LaRuNiAs2 (P4/nmm)

The starting structure is a guess, made by putting other elements into another crystal's structure, and relaxing or resizing it with learned potentials.

Method
The geometry is from r2SCAN (our DFT code, 500 eV cutoff) under symmetry constraints. Single-point runs followed with the hybrid HSE06 (our DFT code). Values from PBEsol (our DFT code) and the machine-learned potential PET-OMat-S follow a separate relaxation.

Computing times, on virtual CPUs of a shared AMD EPYC server
Method | k-points | One run
r2SCAN (our DFT code) | 8×8×4 | 75 s on 1 CPU
r2SCAN (VASP) | 8×8×4 | not given
PBEsol (our DFT code) | 8×8×4 | 48 s on 1 CPU
r2SCAN-L (VASP) | 8×8×4 | not given
r2SCAN (our DFT code, second run) | 8×8×4 | 88 s on 2 CPUs
HSE06 (our DFT code) | 8×8×4 | 82 s on 8 CPUs
PET-OMat-S | n/a | under 1 s on 1 CPU
PBEsol+DMFT (w2dynamics) | 8×8×4 | not given
One run is the wall time to compute the 10-atom cell from scratch, at fixed geometry with those k-points, plus any analysis of its bands, orbitals and charges, which differs between methods. DMFT's k-points and times are for primitive cells, which can have fewer atoms, and one run covers its bands and all the iterations of its loop.

The properties listed below are for a state with no moment on Ni. HSE06 tends to make a metal's bands too wide and its moments too large, so a GGA is often nearer to measurement. The density of states is a broadened average over interpolated bands, and can be 20% or more from the value at the Fermi level itself.

Structure
The crystal is tetragonal (P4/nmm). Its primitive cell in extended XYZ format, in Å:
10
Lattice="4.2834 0 0 0 4.2834 0 0 0 9.5959" pbc="T T T"
Ni 2.142 0 5.87
Ni 0 2.142 3.726
As 0 0 4.798
As 2.142 2.142 4.798
As 2.142 0 8.324
As 0 2.142 1.272
Ru 0 0 0
Ru 2.142 2.142 0
La 2.142 0 2.474
La 0 2.142 7.122

Properties
Formation energy (eV/atom): r2SCAN gives −0.921, PBEsol gives −0.879, PET-OMat-S gives −0.840
Volume per atom (Å³): r2SCAN gives 17.61, PBEsol gives 17.14, PET-OMat-S gives 17.81
Bulk modulus (GPa): PBEsol gives 145, PET-OMat-S gives 127
Density of states at E_F (states/eV per atom): r2SCAN gives 0.57, HSE06 gives 0.48, PBEsol gives 0.61
Shear modulus (GPa): PBEsol gives 70, PET-OMat-S gives 65
Debye temperature from elasticity (K): PBEsol gives 365, PET-OMat-S gives 354
Highest phonon at Γ (cm⁻¹): PBEsol gives 257, PET-OMat-S gives 242

It has no band gap in r2SCAN. It has none in HSE06 either. Dynamical mean-field theory (PBEsol+DMFT in w2dynamics; U = 8.5 eV and J = 0.93 eV on Ni d; U = 4.7 eV and J = 0.62 eV on Ru d; a static U of 2 eV on As p; no 4f states) describes the paramagnet at 600 K. Such results depend on U and J, and some true Mott insulators stay metals. The paramagnet is a Fermi liquid. It has a mass enhancement of 1.1 and no large unscreened d moment.

Stability
At 0 K, PBEsol finds no imaginary vibration at the zone centre.